Relaxed point defects in ZrSnO3 (R-3)

Each is one defect in a periodic cell, named by the atoms that it adds and removes. Nearby atoms may have rearranged, and its site needn't be the most stable one. Unless it was free, the lattice is the bulk crystal's, which may come from another functional.

One interstitial S atom (O36SSn12Zr12, charge -2), loosely relaxed in HSE06:
61
Lattice="-2.7123 -7.8298 6.7609 -8.137 1.566 6.7609 -8.137 -1.566 -6.7609" pbc="T T T"
O -9.837 -1.495 -4.425
Zr -8.125 -1.513 -3.259
O -11.704 -1.574 -2.244
O -6.287 -1.479 -2.244
O -8.869 -3.081 -2.111
Sn -10.852 -3.259 -1.226
Sn -5.343 -3.157 -1.192
Sn -10.85 -6.307 1.19
Sn -13.622 -1.529 1.192
Sn -8.077 -1.544 1.221
Sn -2.724 -1.503 1.207
O -12.73 -6.273 2.236
O -7.288 -6.26 2.24
O -9.913 -4.662 2.229
O -15.373 -4.534 2.227
O -12.648 -3.182 2.215
O -10.009 -1.556 2.219
O -12.63 0.09 2.247
O -9.911 -7.866 2.318
O -4.606 -4.758 2.333
O -7.167 -3.182 2.262
O -4.581 -1.61 2.284
O -15.397 -1.505 2.357
O -7.216 -0.039 2.418
O -1.777 -2.867 2.503
Zr -2.655 -4.707 2.992
Zr -13.599 -4.708 3.289
Zr -8.116 -4.681 3.319
Zr -10.862 -3.139 3.31
Zr -10.843 0.007 3.316
Zr -13.589 -7.852 3.358
Zr -8.118 -7.803 3.384
Zr -5.393 -0.052 3.445
Zr -5.389 -3.152 3.455
Zr -16.263 -3.075 3.458
O -9.051 -3.136 4.344
O -6.32 -7.844 4.424
O -14.458 -6.246 4.41
O -3.526 -6.223 4.382
O -17.217 -4.656 4.362
O -11.795 -4.665 4.364
O -3.585 -3.288 4.394
O -11.733 -1.566 4.365
O -11.778 -7.812 4.503
O -8.979 -6.225 4.456
O -6.397 -4.672 4.497
O -14.444 -3.191 4.491
O -9.155 0.03 4.548
O -6.136 -1.644 4.559
Sn -16.313 -6.208 5.501
Sn -5.342 -6.241 5.51
Sn -10.842 -6.159 5.567
Sn -8.294 -1.636 5.661
S -10.447 -3.087 7.076
Sn -8.292 -4.526 7.788
Sn -13.523 -4.741 7.92
O -12.558 -6.34 9.031
O -7.15 -6.482 9.082
O -9.811 -4.897 9.203
Zr -10.821 -6.295 10.276
O -9.054 -6.399 11.372

One interstitial S atom (O36SSn12Zr12, charge +2), loosely relaxed in HSE06:
61
Lattice="-2.7123 -7.8298 6.7609 -8.137 1.566 6.7609 -8.137 -1.566 -6.7609" pbc="T T T"
O -9.951 -1.507 -4.466
Zr -8.089 -1.559 -3.508
O -6.307 -1.499 -2.478
O -8.917 -3.053 -2.312
O -11.719 -1.393 -2.205
O -9 -6.053 -2.091
Sn -5.406 -3.152 -1.365
Sn -10.736 -2.984 -1.118
Sn -10.881 -6.299 0.996
Sn -13.605 -1.502 1.043
Sn -7.973 -1.271 1.236
Sn -2.818 -1.622 1.296
O -12.655 -3.184 2.014
O -9.924 -7.851 2.148
O -12.753 -6.3 2.123
O -7.177 -6.234 2.149
O -15.512 -4.745 2.106
O -9.911 -4.677 2.065
O -7.134 -3.044 2.226
O -15.499 -1.565 2.168
O -9.916 -1.455 2.186
O -12.538 0.053 2.15
O -4.423 -4.633 2.513
O -1.904 -3.208 2.459
O -4.613 -1.475 2.454
O -7.202 0.201 2.571
Zr -8.067 -7.838 3.14
Zr -13.609 -4.667 3.101
Zr -8.086 -4.632 3.086
Zr -10.833 -3.071 3.051
Zr -13.568 -7.802 3.316
Zr -16.348 -3.087 3.363
Zr -10.821 0.014 3.385
Zr -5.435 -3.081 3.468
Zr -5.47 0.012 3.674
Zr -2.767 -4.623 3.797
O -11.809 -4.638 4.163
O -14.462 -3.18 4.244
O -9.142 -3.24 4.246
O -14.397 -6.177 4.326
O -8.911 -6.241 4.259
O -11.711 -1.637 4.286
O -6.429 -7.885 4.418
O -11.718 -7.741 4.427
O -6.483 -4.605 4.433
O -6.34 -1.575 4.617
O -3.702 -3.039 4.689
O -9.145 -0.04 4.662
O -3.697 -6.221 4.805
Sn -10.736 -6.104 4.951
Sn -5.735 -6.239 5.604
Sn -8.296 -1.812 5.59
Sn -16.068 -6.111 5.671
S -10.44 -5.014 7.011
Sn -13.293 -4.664 8.053
Sn -8.406 -4.823 8.385
O -7.301 -6.309 9.074
O -12.516 -6.235 9.275
O -9.952 -4.645 9.612
Zr -10.894 -6.249 10.605
O -9.022 -6.275 11.541

One interstitial S atom (O36SSn12Zr12, charge +1, atomic moments summing to 0.8 μB), loosely relaxed in HSE06:
61
Lattice="-2.7123 -7.8298 6.7609 -8.137 1.566 6.7609 -8.137 -1.566 -6.7609" pbc="T T T"
O -9.886 -1.536 -4.266
Zr -8.121 -1.56 -3.1
O -11.844 -1.543 -2.184
O -6.236 -1.459 -2.234
O -9.122 -6.259 -1.989
O -8.978 -3.072 -1.926
Sn -5.129 -3.014 -1.194
Sn -11.017 -3.166 -1.051
Sn -8.037 -1.529 1.009
Sn -11.045 -6.437 1.21
Sn -13.862 -1.715 1.246
Sn -2.526 -1.593 1.461
O -7.263 -6.335 2.047
O -9.966 -1.602 2.04
O -9.969 -4.749 2.081
O -7.142 -3.189 2.097
O -12.696 -0.046 2.133
O -7.147 0.048 2.203
O -10.006 -7.974 2.326
O -4.376 -4.641 2.291
O -12.766 -3.252 2.302
O -4.481 -1.566 2.308
O -12.788 -6.262 2.446
O -15.482 -1.609 2.609
O -15.384 -4.633 2.662
O -1.823 -3.042 2.776
Zr -8.119 -4.771 3.066
Zr -10.881 -3.18 3.095
Zr -10.872 -0.024 3.075
Zr -8.141 -7.877 3.208
Zr -5.41 -3.19 3.286
Zr -5.392 0.026 3.336
Zr -13.556 -7.816 3.573
Zr -13.562 -4.697 3.634
Zr -2.714 -4.708 3.612
Zr -16.262 -3.114 3.823
O -6.324 -7.932 4.246
O -9.046 -3.219 4.156
O -9.082 0.011 4.249
O -8.909 -6.254 4.288
O -6.398 -4.722 4.272
O -11.585 -1.577 4.262
O -3.624 -6.373 4.447
O -11.653 -4.595 4.442
O -6.36 -1.604 4.397
O -11.745 -7.799 4.626
O -3.811 -3.245 4.615
O -14.393 -6.292 4.707
O -14.398 -3.132 4.743
Sn -8.243 -1.612 4.976
Sn -5.548 -6.346 5.427
Sn -10.642 -6.144 5.536
Sn -16.345 -6.446 5.701
S -8.879 -1.794 7.167
Sn -13.433 -4.622 7.83
Sn -8.047 -4.499 8.102
O -12.571 -6.316 8.841
O -9.933 -4.592 9.129
O -7.161 -6.266 9.162
Zr -10.826 -6.232 9.988
O -9.131 -6.375 11.208

One interstitial N atom (NO36Sn12Zr12, charge -3), loosely relaxed in r2SCAN+rVV10:
61
Lattice="-2.7123 -7.8298 6.7609 -8.137 1.566 6.7609 -8.137 -1.566 -6.7609" pbc="T T T"
O -9.891 -1.39 -4.521
N -6.097 -2.335 -3.389
Zr -8.106 -1.575 -3.317
O -11.774 -1.582 -2.356
O -9.035 -3.163 -2.25
O -6.783 -0.747 -1.73
Sn -5.542 -2.983 -1.447
Sn -10.905 -3.16 -1.223
Sn -1.923 -1.583 1.05
Sn -10.877 -6.244 1.226
Sn -8.18 -1.618 1.167
Sn -13.548 -1.435 1.489
O -16.221 -1.628 1.928
O -12.285 0.296 2.075
O -4.506 -4.784 2.241
O -1.825 -3.371 2.228
O -7.216 -3.227 2.172
O -4.685 -1.588 2.151
O -7.215 0.001 2.25
O -9.97 -7.783 2.33
O -7.286 -6.335 2.255
O -12.711 -6.231 2.317
O -9.92 -4.683 2.307
O -15.321 -4.643 2.279
O -9.96 -1.602 2.29
O -12.596 -3.195 2.379
Zr -5.399 -3.156 3.179
Zr -8.092 -4.782 3.343
Zr -16.296 -3.151 3.349
Zr -5.373 -0.068 3.253
Zr -8.165 -7.985 3.412
Zr -13.563 -7.821 3.358
Zr -2.739 -4.758 3.388
Zr -10.762 -0.011 3.369
Zr -13.525 -4.692 3.521
Zr -10.822 -3.179 3.499
O -6.3 -4.667 4.419
O -3.657 -3.181 4.395
O -6.228 -1.625 4.401
O -11.921 -7.918 4.542
O -6.344 -7.924 4.505
O -14.487 -6.302 4.492
O -3.552 -6.335 4.532
O -8.829 -6.224 4.511
O -17.243 -4.665 4.485
O -8.959 -3.185 4.457
O -11.57 -1.538 4.509
O -8.955 0.005 4.498
O -11.811 -4.568 4.571
O -14.614 -3.31 4.559
Sn -5.468 -6.276 5.55
Sn -8.005 -1.641 5.53
Sn -16.293 -6.29 5.58
Sn -10.492 -6.828 5.715
Sn -13.586 -4.851 7.925
Sn -8.122 -4.647 7.946
O -7.235 -6.282 8.997
O -12.512 -6.298 9.062
O -9.943 -4.734 9.065
Zr -10.767 -6.307 10.176
O -9.004 -6.357 11.245

One interstitial N atom (NO36Sn12Zr12, charge -1), loosely relaxed in r2SCAN+rVV10:
61
Lattice="-2.7123 -7.8298 6.7609 -8.137 1.566 6.7609 -8.137 -1.566 -6.7609" pbc="T T T"
O -9.959 -1.536 -4.349
Zr -8.168 -1.526 -3.247
O -8.967 -3.145 -2.209
O -11.82 -1.496 -2.175
O -6.33 -1.541 -2.238
Sn -5.372 -3.216 -1.208
Sn -10.836 -3.119 -1.118
Sn -13.747 -1.282 1.134
Sn -10.835 -6.298 1.2
Sn -8.08 -1.536 1.192
Sn -2.737 -1.504 1.256
O -12.259 -3.89 1.619
O -15.395 -4.646 2.219
O -9.984 -1.502 2.206
O -12.696 -6.404 2.275
O -9.809 -4.738 2.264
O -4.519 -4.626 2.332
O -7.21 -3.149 2.332
O -1.823 -3.133 2.314
O -15.542 -1.462 2.28
O -7.211 0.074 2.32
O -12.653 0.174 2.283
O -9.936 -7.862 2.369
O -7.271 -6.225 2.382
N -12.864 -2.793 2.378
O -4.595 -1.522 2.355
Zr -10.899 -3.136 3.145
Zr -13.536 -4.664 3.185
Zr -2.721 -4.651 3.417
Zr -16.253 -3.098 3.373
Zr -5.439 -3.103 3.431
Zr -10.881 0.001 3.403
Zr -13.598 -7.797 3.46
Zr -8.151 -7.783 3.466
Zr -8.16 -4.65 3.48
Zr -5.457 0.032 3.489
O -11.79 -4.618 4.363
O -9.144 -3.11 4.436
O -6.349 -7.861 4.537
O -14.431 -6.182 4.455
O -3.576 -6.234 4.515
O -17.209 -4.615 4.479
O -14.531 -3.196 4.482
O -3.651 -3.139 4.537
O -11.659 -1.554 4.479
O -6.331 -1.548 4.544
O -9.081 0.077 4.485
O -11.815 -7.828 4.591
O -9.013 -6.226 4.58
O -6.349 -4.619 4.565
Sn -16.242 -6.169 5.574
Sn -5.413 -6.249 5.628
Sn -10.928 -6.128 5.587
Sn -8.241 -1.562 5.584
Sn -13.613 -4.659 7.996
Sn -8.174 -4.729 7.959
O -10.027 -4.654 9.046
O -12.658 -6.26 9.066
O -7.24 -6.304 9.099
Zr -10.88 -6.225 10.145
O -9.091 -6.224 11.262

One interstitial N atom (NO36Sn12Zr12, charge +1), loosely relaxed in r2SCAN+rVV10:
61
Lattice="-2.7123 -7.8298 6.7609 -8.137 1.566 6.7609 -8.137 -1.566 -6.7609" pbc="T T T"
O -9.951 -1.486 -4.418
Zr -8.094 -1.511 -3.407
O -6.27 -1.492 -2.457
O -8.921 -3.057 -2.274
O -11.72 -1.394 -2.162
O -9.024 -6.045 -2.08
Sn -5.402 -3.146 -1.348
Sn -10.744 -3.006 -1.091
Sn -10.919 -6.316 1.008
Sn -13.646 -1.516 1.047
Sn -7.996 -1.25 1.21
Sn -2.794 -1.562 1.299
O -9.913 -4.674 2.019
O -12.681 -3.193 2.027
O -9.926 -7.874 2.125
O -12.773 -6.294 2.131
O -7.137 -6.239 2.08
O -15.567 -4.786 2.146
O -12.55 0.026 2.13
O -7.138 -3.015 2.185
O -15.512 -1.535 2.192
O -9.92 -1.483 2.18
O -4.598 -1.447 2.436
O -4.409 -4.62 2.461
O -1.929 -3.167 2.463
O -7.209 0.192 2.568
Zr -8.07 -4.655 3.021
Zr -8.062 -7.804 3.091
Zr -13.639 -4.678 3.126
Zr -10.858 -3.119 3.077
Zr -16.349 -3.09 3.329
Zr -13.566 -7.769 3.376
Zr -5.436 -3.068 3.433
Zr -10.83 -0.007 3.366
Zr -5.454 0.051 3.658
Zr -2.775 -4.63 3.79
O -8.909 -6.223 4.217
O -11.791 -4.655 4.216
O -9.129 -3.264 4.232
O -14.47 -3.16 4.262
O -11.715 -1.64 4.302
O -6.418 -7.875 4.387
O -14.378 -6.159 4.414
O -6.471 -4.607 4.392
O -11.672 -7.666 4.47
O -6.344 -1.571 4.597
O -3.722 -3.032 4.689
O -9.151 -0.067 4.653
O -3.742 -6.224 4.793
Sn -10.648 -6.014 5.2
Sn -5.774 -6.234 5.596
Sn -8.281 -1.835 5.57
Sn -16.102 -6.101 5.676
N -10.221 -5.234 7.008
Sn -13.078 -4.684 7.962
Sn -8.577 -4.885 8.209
O -7.332 -6.252 9.126
O -12.498 -6.271 9.227
O -10.013 -4.649 9.587
Zr -10.904 -6.252 10.598
O -9.046 -6.264 11.563

One interstitial N atom (NO36Sn12Zr12, charge -2, atomic moments summing to 0.7 μB), loosely relaxed in r2SCAN+rVV10:
61
Lattice="-2.7123 -7.8298 6.7609 -8.137 1.566 6.7609 -8.137 -1.566 -6.7609" pbc="T T T"
O -9.9 -1.606 -4.383
Zr -8.061 -1.567 -3.38
O -6.238 -1.492 -2.389
O -8.863 -3.157 -2.25
O -11.687 -1.584 -2.11
Sn -10.695 -3.187 -1.082
Sn -10.89 -6.159 1.196
Sn -13.424 -1.621 1.274
Sn -8.011 -1.574 1.32
Sn -2.811 -1.547 1.328
O -12.488 -3.731 1.961
O -9.948 -7.847 2.233
O -12.708 -6.463 2.287
O -7.228 -6.086 2.289
O -15.382 -4.76 2.287
O -9.849 -4.649 2.312
O -15.397 -1.589 2.254
O -9.888 -1.573 2.316
O -4.444 -4.657 2.391
O -1.798 -3.184 2.353
O -4.583 -1.582 2.439
O -7.15 -3.111 2.481
O -7.167 -0.013 2.493
Zr -8.095 -7.724 3.189
O -12.511 -1.591 3.15
Zr -13.542 -4.834 3.28
Zr -10.943 -3.117 3.333
Zr -10.94 -0.049 3.342
Zr -16.237 -3.158 3.353
Zr -13.552 -7.928 3.484
Zr -2.676 -4.733 3.465
Zr -8.152 -4.633 3.523
Zr -5.387 -3.145 3.625
Zr -5.436 -0.07 3.684
O -11.793 -4.708 4.443
O -14.403 -3.237 4.391
O -11.714 -7.915 4.529
O -6.403 -7.891 4.455
O -14.377 -6.334 4.543
O -8.992 -6.277 4.488
O -17.134 -4.639 4.534
O -3.545 -6.266 4.602
O -6.328 -4.732 4.615
O -9.169 -3.265 4.567
O -3.526 -3.205 4.611
O -9.167 0.135 4.579
O -6.004 -1.629 4.755
N -11.138 -1.613 5.045
Sn -13.272 -1.579 5.142
Sn -5.449 -6.389 5.639
Sn -10.824 -6.26 5.569
Sn -16.212 -6.225 5.662
Sn -9.157 -1.579 5.881
Sn -8.147 -4.863 8.034
Sn -13.502 -4.674 8.022
O -15.159 -7.301 8.709
O -12.576 -6.283 9.11
O -9.967 -4.738 9.139
O -7.197 -6.407 9.18
Zr -10.87 -6.313 10.284
O -9.047 -6.273 11.392

One interstitial N atom (NO36Sn12Zr12, atomic moments summing to 0.7 μB), loosely relaxed in r2SCAN+rVV10:
61
Lattice="-2.7123 -7.8298 6.7609 -8.137 1.566 6.7609 -8.137 -1.566 -6.7609" pbc="T T T"
O -9.819 -1.656 -4.415
Zr -8.153 -1.581 -3.156
O -11.853 -1.531 -2.294
O -6.277 -1.523 -2.202
O -9.023 -3.087 -1.967
Sn -5.196 -3.1 -1.162
Sn -11.035 -3.031 -1.058
Sn -8.09 -1.641 1.056
Sn -10.9 -6.403 1.161
Sn -13.852 -1.659 1.233
Sn -2.374 -1.83 1.266
O -9.983 -1.605 2.115
O -7.24 0.005 2.146
O -7.298 -6.32 2.192
O -9.952 -4.737 2.164
O -12.75 -3.213 2.237
O -7.205 -3.236 2.225
O -12.708 -0.046 2.187
O -9.973 -7.978 2.312
O -12.728 -6.268 2.265
O -4.563 -1.716 2.303
O -4.492 -4.691 2.446
O -15.445 -4.503 2.465
O -15.472 -1.634 2.578
O -1.817 -3.165 2.736
Zr -10.868 -0.008 3.145
Zr -10.912 -3.182 3.172
Zr -5.39 -0.031 3.163
Zr -13.591 -7.903 3.255
Zr -8.16 -7.893 3.309
Zr -8.158 -4.776 3.282
Zr -13.616 -4.753 3.414
Zr -5.473 -3.167 3.426
Zr -2.781 -4.706 3.73
Zr -16.276 -3.131 3.821
O -6.341 -7.944 4.35
O -9.109 -3.195 4.31
O -11.622 -1.578 4.329
O -9.082 0.071 4.294
O -14.452 -6.353 4.424
O -9.011 -6.307 4.405
O -11.767 -4.64 4.405
O -11.811 -7.832 4.527
O -3.598 -6.431 4.509
O -6.443 -4.744 4.47
O -6.435 -1.577 4.483
O -17.221 -4.754 4.75
O -14.399 -3.218 4.682
O -3.805 -3.196 4.712
Sn -8.317 -1.542 5.181
Sn -10.841 -6.218 5.54
Sn -16.245 -6.52 5.58
Sn -5.517 -6.396 5.564
N -9.076 -1.71 7.026
Sn -8.557 -3.704 7.732
Sn -13.529 -4.581 7.914
O -7.063 -6.571 8.882
O -12.64 -6.294 8.867
O -10.114 -4.458 9.019
Zr -10.813 -6.205 9.906
O -9.074 -6.319 11.031

One interstitial N atom (NO36Sn12Zr12, charge +1), loosely relaxed in HSE06:
61
Lattice="-2.7123 -7.8298 6.7609 -8.137 1.566 6.7609 -8.137 -1.566 -6.7609" pbc="T T T"
O -9.942 -1.469 -4.401
Zr -8.091 -1.511 -3.397
O -6.281 -1.486 -2.447
O -8.926 -3.063 -2.287
O -11.726 -1.388 -2.183
O -9.025 -6.05 -2.102
Sn -5.414 -3.149 -1.356
Sn -10.755 -3.011 -1.112
Sn -10.906 -6.314 1.023
Sn -13.638 -1.517 1.069
Sn -8.01 -1.268 1.23
Sn -2.785 -1.551 1.3
O -9.921 -4.664 2.039
O -9.928 -7.879 2.141
O -12.769 -6.289 2.146
O -7.178 -6.236 2.094
O -15.57 -4.804 2.142
O -12.677 -3.2 2.06
O -12.556 0.032 2.144
O -7.135 -3.03 2.195
O -15.508 -1.53 2.211
O -9.941 -1.488 2.193
O -4.591 -1.452 2.432
O -4.41 -4.609 2.469
O -1.92 -3.168 2.45
O -7.207 0.183 2.563
Zr -8.081 -4.647 3.037
Zr -8.069 -7.807 3.102
Zr -13.639 -4.689 3.139
Zr -10.851 -3.117 3.104
Zr -16.353 -3.094 3.318
Zr -13.561 -7.763 3.379
Zr -5.438 -3.058 3.434
Zr -10.835 -0.007 3.366
Zr -5.456 0.041 3.639
Zr -2.768 -4.626 3.769
O -8.907 -6.224 4.207
O -11.788 -4.659 4.24
O -9.127 -3.25 4.241
O -14.483 -3.176 4.257
O -11.72 -1.635 4.303
O -6.418 -7.874 4.378
O -14.388 -6.164 4.412
O -6.467 -4.6 4.384
O -11.664 -7.65 4.482
O -6.336 -1.566 4.589
O -9.157 -0.045 4.639
O -3.718 -3.044 4.67
O -3.711 -6.221 4.77
Sn -10.622 -6.008 5.201
Sn -5.744 -6.232 5.573
Sn -8.28 -1.812 5.565
Sn -16.121 -6.109 5.672
N -10.166 -5.262 6.994
Sn -13.116 -4.673 7.987
Sn -8.576 -4.896 8.203
O -7.329 -6.25 9.115
O -12.507 -6.275 9.227
O -10.013 -4.649 9.567
Zr -10.902 -6.252 10.573
O -9.047 -6.276 11.532

One interstitial N atom (NO36Sn12Zr12, charge -1), loosely relaxed in HSE06:
61
Lattice="-2.7123 -7.8298 6.7609 -8.137 1.566 6.7609 -8.137 -1.566 -6.7609" pbc="T T T"
O -9.952 -1.531 -4.345
Zr -8.164 -1.528 -3.251
O -8.967 -3.143 -2.218
O -11.822 -1.493 -2.186
O -6.335 -1.531 -2.242
Sn -5.378 -3.217 -1.232
Sn -10.844 -3.125 -1.132
Sn -13.738 -1.277 1.14
Sn -10.837 -6.289 1.22
Sn -8.083 -1.532 1.215
Sn -2.735 -1.504 1.273
O -12.256 -3.89 1.638
O -15.392 -4.642 2.225
O -9.99 -1.503 2.217
O -12.705 -6.396 2.284
O -9.808 -4.722 2.274
O -4.514 -4.617 2.342
O -7.206 -3.153 2.338
O -1.822 -3.139 2.32
O -15.535 -1.466 2.292
O -7.209 0.079 2.328
O -12.648 0.175 2.295
O -9.934 -7.861 2.378
O -7.271 -6.225 2.387
N -12.86 -2.791 2.394
O -4.599 -1.522 2.362
Zr -10.899 -3.132 3.149
Zr -13.538 -4.66 3.186
Zr -2.721 -4.654 3.419
Zr -16.257 -3.098 3.373
Zr -5.439 -3.1 3.432
Zr -10.88 0.002 3.402
Zr -13.598 -7.797 3.455
Zr -8.149 -7.785 3.463
Zr -8.158 -4.653 3.475
Zr -5.458 0.031 3.489
O -14.428 -6.185 4.442
O -11.793 -4.611 4.357
O -9.143 -3.118 4.428
O -6.354 -7.867 4.528
O -3.576 -6.236 4.506
O -17.21 -4.613 4.473
O -14.537 -3.203 4.47
O -3.655 -3.148 4.529
O -11.654 -1.553 4.472
O -6.329 -1.548 4.533
O -9.086 0.081 4.48
O -11.816 -7.835 4.579
O -9.006 -6.226 4.568
O -6.352 -4.613 4.556
Sn -5.417 -6.251 5.607
Sn -16.241 -6.18 5.558
Sn -10.926 -6.131 5.564
Sn -8.242 -1.562 5.568
Sn -13.606 -4.656 8.016
Sn -8.179 -4.729 7.978
O -12.654 -6.267 9.072
O -7.239 -6.311 9.103
O -10.034 -4.654 9.057
Zr -10.881 -6.226 10.146
O -9.098 -6.235 11.255

One interstitial N atom (NO36Sn12Zr12, charge -2, atomic moments summing to 0.7 μB), loosely relaxed in HSE06:
61
Lattice="-2.7123 -7.8298 6.7609 -8.137 1.566 6.7609 -8.137 -1.566 -6.7609" pbc="T T T"
O -9.784 -1.448 -4.446
N -6.062 -2.247 -3.077
Zr -8.1 -1.54 -3.104
O -11.82 -1.605 -2.441
O -9.042 -3.188 -2.19
O -6.863 -0.598 -1.628
Sn -10.999 -3.174 -1.272
Sn -5.392 -3.136 -1.297
Sn -8.218 -1.622 1.111
Sn -1.641 -1.568 1.05
Sn -10.834 -6.339 1.247
Sn -13.671 -1.408 1.846
O -7.234 -3.237 2.119
O -15.961 -1.634 2.058
O -4.746 -1.594 2.055
O -12.395 0.251 2.105
O -4.488 -4.774 2.177
O -10.023 -1.593 2.247
O -7.245 0.023 2.159
O -7.311 -6.362 2.299
O -12.707 -6.259 2.297
O -9.926 -4.696 2.273
O -15.322 -4.626 2.322
O -1.728 -3.319 2.257
O -12.67 -3.153 2.335
O -9.954 -7.846 2.418
Zr -5.404 -3.146 3.102
Zr -5.403 -0.074 3.131
Zr -13.569 -7.868 3.31
Zr -8.087 -4.761 3.305
Zr -2.742 -4.753 3.303
Zr -10.816 -3.186 3.423
Zr -10.796 -0.016 3.355
Zr -13.532 -4.747 3.489
Zr -16.295 -3.204 3.49
Zr -8.185 -7.919 3.573
O -3.667 -3.187 4.311
O -6.233 -1.621 4.315
O -14.489 -6.328 4.442
O -3.543 -6.317 4.443
O -6.296 -4.65 4.354
O -8.984 -3.156 4.391
O -8.971 0.003 4.411
O -6.325 -7.928 4.528
O -8.846 -6.142 4.535
O -17.258 -4.719 4.49
O -11.805 -4.574 4.493
O -11.564 -1.58 4.495
O -11.992 -7.891 4.581
O -14.557 -3.33 4.579
Sn -7.997 -1.626 5.436
Sn -16.304 -6.387 5.525
Sn -5.423 -6.225 5.5
Sn -10.581 -6.669 5.715
Sn -13.646 -4.861 7.918
Sn -8.095 -4.606 7.93
O -7.218 -6.286 8.935
O -12.58 -6.319 9.034
O -9.947 -4.721 9.006
Zr -10.794 -6.301 10.092
O -9.042 -6.391 11.161

One interstitial N atom (NO36Sn12Zr12, charge -3), loosely relaxed in HSE06:
61
Lattice="-2.7123 -7.8298 6.7609 -8.137 1.566 6.7609 -8.137 -1.566 -6.7609" pbc="T T T"
O -9.869 -1.394 -4.518
N -6.086 -2.314 -3.378
Zr -8.104 -1.575 -3.304
O -11.777 -1.586 -2.374
O -9.023 -3.166 -2.244
O -6.79 -0.739 -1.746
Sn -5.523 -3.015 -1.467
Sn -10.907 -3.162 -1.242
Sn -1.86 -1.585 1.051
Sn -10.869 -6.251 1.24
Sn -8.176 -1.613 1.177
Sn -13.539 -1.415 1.499
O -16.199 -1.636 1.964
O -4.719 -1.591 2.148
O -12.283 0.308 2.093
O -4.511 -4.775 2.249
O -1.817 -3.372 2.236
O -7.225 -3.231 2.185
O -9.962 -7.794 2.336
O -7.292 -6.331 2.273
O -12.711 -6.236 2.319
O -9.922 -4.686 2.32
O -15.326 -4.646 2.288
O -9.961 -1.594 2.296
O -7.215 0.012 2.256
O -12.6 -3.185 2.372
Zr -5.406 -3.143 3.182
Zr -5.377 -0.077 3.249
Zr -13.554 -7.833 3.348
Zr -8.16 -7.974 3.424
Zr -8.101 -4.781 3.353
Zr -2.742 -4.755 3.381
Zr -16.308 -3.165 3.362
Zr -10.766 -0.005 3.375
Zr -13.519 -4.689 3.503
Zr -10.836 -3.18 3.491
O -6.306 -4.663 4.412
O -3.663 -3.184 4.38
O -6.242 -1.623 4.404
O -11.926 -7.928 4.535
O -6.344 -7.921 4.513
O -14.477 -6.305 4.471
O -3.553 -6.328 4.515
O -8.828 -6.226 4.512
O -17.25 -4.673 4.483
O -14.617 -3.318 4.538
O -8.972 -3.183 4.45
O -11.564 -1.538 4.499
O -8.956 0.015 4.489
O -11.832 -4.541 4.564
Sn -5.465 -6.265 5.546
Sn -8.017 -1.638 5.53
Sn -16.282 -6.301 5.565
Sn -10.489 -6.853 5.713
Sn -13.598 -4.855 7.935
Sn -8.118 -4.649 7.953
O -7.231 -6.295 8.999
O -12.518 -6.298 9.07
O -9.946 -4.729 9.067
Zr -10.771 -6.302 10.17
O -9.009 -6.357 11.228

One interstitial N atom (NO36Sn12Zr12, atomic moments summing to 0.8 μB), loosely relaxed in HSE06:
61
Lattice="-2.7123 -7.8298 6.7609 -8.137 1.566 6.7609 -8.137 -1.566 -6.7609" pbc="T T T"
O -9.812 -1.651 -4.415
Zr -8.148 -1.581 -3.166
O -11.847 -1.533 -2.295
O -6.281 -1.517 -2.216
O -9.006 -3.088 -1.987
Sn -5.214 -3.105 -1.179
Sn -11.02 -3.037 -1.076
Sn -8.089 -1.636 1.074
Sn -10.896 -6.397 1.166
Sn -13.835 -1.651 1.242
Sn -2.357 -1.83 1.268
O -9.991 -1.602 2.127
O -7.303 -6.315 2.204
O -9.952 -4.729 2.177
O -12.745 -3.221 2.237
O -7.209 -3.238 2.238
O -12.697 -0.03 2.198
O -7.235 0.01 2.164
O -9.966 -7.975 2.314
O -12.731 -6.278 2.266
O -4.594 -1.715 2.322
O -4.494 -4.688 2.461
O -15.44 -4.501 2.46
O -15.471 -1.631 2.569
O -1.818 -3.166 2.732
Zr -10.916 -3.177 3.173
Zr -10.869 -0.012 3.158
Zr -5.388 -0.032 3.174
Zr -13.593 -7.91 3.251
Zr -8.16 -7.888 3.31
Zr -8.159 -4.775 3.285
Zr -13.614 -4.758 3.404
Zr -5.477 -3.169 3.432
Zr -2.78 -4.703 3.724
Zr -16.274 -3.129 3.805
O -6.346 -7.945 4.349
O -9.118 -3.198 4.306
O -11.63 -1.58 4.327
O -9.083 0.067 4.3
O -14.447 -6.354 4.406
O -9.012 -6.305 4.399
O -11.773 -4.643 4.391
O -11.81 -7.839 4.511
O -3.583 -6.424 4.507
O -6.454 -4.737 4.471
O -6.444 -1.583 4.49
O -17.223 -4.741 4.734
O -14.405 -3.232 4.662
O -3.806 -3.203 4.703
Sn -8.323 -1.551 5.165
Sn -5.518 -6.391 5.546
Sn -10.848 -6.225 5.528
Sn -16.241 -6.508 5.56
N -9.067 -1.717 7.016
Sn -8.574 -3.688 7.75
Sn -13.525 -4.585 7.943
O -7.061 -6.584 8.894
O -12.632 -6.302 8.893
O -10.119 -4.465 9.031
Zr -10.808 -6.208 9.923
O -9.073 -6.319 11.035
